Relaxed structures from a DFT study of CH3NC(CH3)NCH2 adsorbed on Rh(111)

They can include metastable forms and reference structures, such as a clean host or a free molecule. Learned potentials proposed many of the starting structures, and made any amorphous part.

A slab (C4H8N2Rh64), relaxed in rev-vdW-DF2 with the first 32 atoms held:
78
Lattice="10.7803 0 0 -5.3901 9.336 0 0 0 25" pbc="T T F"
Rh 0 1.556 6
Rh 2.695 1.556 6
Rh 5.39 1.556 6
Rh 8.085 1.556 6
Rh -1.347 3.89 6
Rh 1.347 3.89 6
Rh 4.043 3.89 6
Rh 6.738 3.89 6
Rh -2.695 6.224 6
Rh 0 6.224 6
Rh 2.695 6.224 6
Rh 5.39 6.224 6
Rh -4.043 8.558 6
Rh -1.348 8.558 6
Rh 1.348 8.558 6
Rh 4.043 8.558 6
Rh 1.347 0.778 8.2
Rh 4.043 0.778 8.2
Rh 6.738 0.778 8.2
Rh 9.433 0.778 8.2
Rh 0 3.112 8.2
Rh 2.695 3.112 8.2
Rh 5.39 3.112 8.2
Rh 8.085 3.112 8.2
Rh -1.347 5.446 8.2
Rh 1.347 5.446 8.2
Rh 4.043 5.446 8.2
Rh 6.738 5.446 8.2
Rh -2.695 7.78 8.2
Rh 0 7.78 8.2
Rh 2.695 7.78 8.2
Rh 5.39 7.78 8.2
Rh 5.381 0.003 10.364
Rh 8.086 0.001 10.364
Rh 1.343 2.335 10.362
Rh 4.039 2.337 10.362
Rh 6.733 2.34 10.366
Rh 9.426 2.336 10.364
Rh -0.011 4.673 10.366
Rh 2.695 4.672 10.366
Rh 5.393 4.666 10.371
Rh 8.072 4.665 10.366
Rh -1.372 6.995 10.389
Rh 1.342 7.005 10.369
Rh 4.059 6.995 10.389
Rh 6.733 7.005 10.361
Rh -5.385 9.334 10.382
Rh -2.711 9.333 10.384
Rh -0.017 1.582 12.523
Rh 2.697 1.577 12.521
Rh 5.385 1.57 12.528
Rh 8.07 1.567 12.531
Rh -1.335 3.891 12.529
Rh 1.34 3.904 12.53
Rh 4.012 3.892 12.531
Rh -0.009 6.231 12.534
Rh 2.687 6.23 12.533
Rh -1.33 8.573 12.528
Rh 1.34 8.568 12.532
Rh 4.009 8.578 12.529
Rh 6.733 3.875 12.625
Rh -2.706 6.247 12.585
Rh 5.384 6.254 12.582
Rh -4.052 8.605 12.641
N 6.724 6.074 14.217
C 6.719 4.662 14.552
N -4.059 8.329 14.671
H 5.799 4.344 15.069
H 7.632 4.338 15.077
C -4.047 7.105 15.14
H 0.48 0.801 15.283
H 2.252 0.742 15.362
C 1.335 0.155 15.544
C 6.755 6.778 16.606
H -4.114 9.227 16.609
H 6.803 5.696 16.759
H -3.154 7.239 17.095
H 5.849 7.158 17.102

A slab (C4H8N2Rh64), relaxed in rev-vdW-DF2 with the first 32 atoms held:
78
Lattice="10.7803 0 0 -5.3901 9.336 0 0 0 25" pbc="T T F"
Rh 0 1.556 6
Rh 2.695 1.556 6
Rh 5.39 1.556 6
Rh 8.085 1.556 6
Rh -1.347 3.89 6
Rh 1.347 3.89 6
Rh 4.043 3.89 6
Rh 6.738 3.89 6
Rh -2.695 6.224 6
Rh 0 6.224 6
Rh 2.695 6.224 6
Rh 5.39 6.224 6
Rh -4.043 8.558 6
Rh -1.348 8.558 6
Rh 1.348 8.558 6
Rh 4.043 8.558 6
Rh 1.347 0.778 8.2
Rh 4.043 0.778 8.2
Rh 6.738 0.778 8.2
Rh 9.433 0.778 8.2
Rh 0 3.112 8.2
Rh 2.695 3.112 8.2
Rh 5.39 3.112 8.2
Rh 8.085 3.112 8.2
Rh -1.347 5.446 8.2
Rh 1.347 5.446 8.2
Rh 4.043 5.446 8.2
Rh 6.738 5.446 8.2
Rh -2.695 7.78 8.2
Rh 0 7.78 8.2
Rh 2.695 7.78 8.2
Rh 5.39 7.78 8.2
Rh 8.077 -0.001 10.366
Rh 10.778 0.001 10.363
Rh -1.352 2.341 10.366
Rh 1.342 2.335 10.363
Rh 4.035 2.33 10.367
Rh 6.731 2.337 10.366
Rh -2.698 4.692 10.393
Rh -0.003 4.684 10.384
Rh 2.689 4.671 10.359
Rh 5.39 4.676 10.367
Rh -4.047 7.016 10.368
Rh -1.353 7.005 10.358
Rh 1.332 6.996 10.384
Rh 4.038 7.006 10.363
Rh -2.709 9.332 10.369
Rh -0.023 9.326 10.394
Rh -0.006 1.554 12.53
Rh 2.69 1.579 12.527
Rh 5.385 1.559 12.533
Rh 8.082 1.557 12.534
Rh -1.354 3.87 12.527
Rh 1.355 3.876 12.523
Rh 4.047 3.887 12.532
Rh 6.733 3.892 12.533
Rh 2.71 6.224 12.523
Rh 5.367 6.216 12.527
Rh 1.361 8.573 12.528
Rh 4.042 8.563 12.53
Rh -2.683 6.222 12.575
Rh -1.338 8.546 12.578
Rh -4.072 8.574 12.631
Rh 0.036 6.202 12.653
N -2.171 7.478 14.208
C -3.391 8.179 14.554
N -0.225 6.34 14.685
H 1.585 5.357 15.026
C -1.298 6.94 15.137
H -4.121 7.543 15.082
H -3.207 9.129 15.082
C 0.738 5.741 15.609
H 0.288 4.896 16.156
H 1.122 6.485 16.325
C -1.658 7.076 16.583
H -2.627 6.587 16.768
H -1.78 8.14 16.839
H -0.908 6.634 17.244

A slab (C4H8N2Rh64), relaxed in rev-vdW-DF2 with the first 32 atoms held:
78
Lattice="10.7803 0 0 -5.3901 9.336 0 0 0 25" pbc="T T F"
Rh 0 1.556 6
Rh 2.695 1.556 6
Rh 5.39 1.556 6
Rh 8.085 1.556 6
Rh -1.347 3.89 6
Rh 1.347 3.89 6
Rh 4.043 3.89 6
Rh 6.738 3.89 6
Rh -2.695 6.224 6
Rh 0 6.224 6
Rh 2.695 6.224 6
Rh 5.39 6.224 6
Rh -4.043 8.558 6
Rh -1.348 8.558 6
Rh 1.348 8.558 6
Rh 4.043 8.558 6
Rh 1.347 0.778 8.2
Rh 4.043 0.778 8.2
Rh 6.738 0.778 8.2
Rh 9.433 0.778 8.2
Rh 0 3.112 8.2
Rh 2.695 3.112 8.2
Rh 5.39 3.112 8.2
Rh 8.085 3.112 8.2
Rh -1.347 5.446 8.2
Rh 1.347 5.446 8.2
Rh 4.043 5.446 8.2
Rh 6.738 5.446 8.2
Rh -2.695 7.78 8.2
Rh 0 7.78 8.2
Rh 2.695 7.78 8.2
Rh 5.39 7.78 8.2
Rh 5.384 4.667 10.346
Rh 2.689 0 10.367
Rh 5.386 0.034 10.413
Rh 1.347 2.339 10.363
Rh 6.731 2.337 10.359
Rh 9.43 2.334 10.358
Rh 4.034 2.352 10.383
Rh -0.01 4.678 10.356
Rh 2.679 4.684 10.353
Rh 8.068 4.661 10.389
Rh -1.355 7.01 10.369
Rh 1.343 7.008 10.369
Rh 4.033 6.99 10.383
Rh 6.706 6.988 10.408
Rh 2.691 9.33 10.362
Rh 5.382 9.327 10.366
Rh 0.01 1.545 12.529
Rh 2.664 1.529 12.528
Rh 8.136 1.521 12.514
Rh -1.334 3.889 12.527
Rh 1.299 3.884 12.519
Rh 3.964 3.873 12.547
Rh -2.676 6.223 12.534
Rh -0.001 6.232 12.532
Rh -4.046 8.539 12.535
Rh -1.344 8.579 12.54
Rh 1.354 8.561 12.539
Rh 4.047 8.564 12.53
Rh 6.801 3.849 12.562
Rh 2.664 6.234 12.637
Rh 5.447 6.172 12.616
Rh 5.42 1.597 12.668
N 5.876 3.052 14.23
N 4.537 5.076 14.238
C 4.643 3.71 14.537
C 3.372 5.843 14.575
H 7.595 2.134 15.023
H 3.656 6.812 15.008
H 2.609 5.32 15.164
C 6.676 2.612 15.389
H 2.723 3.337 15.469
H 3.88 2.003 15.573
C 3.783 3.096 15.614
H 6.124 1.885 16.005
H 6.949 3.487 16.004
H 4.091 3.45 16.614
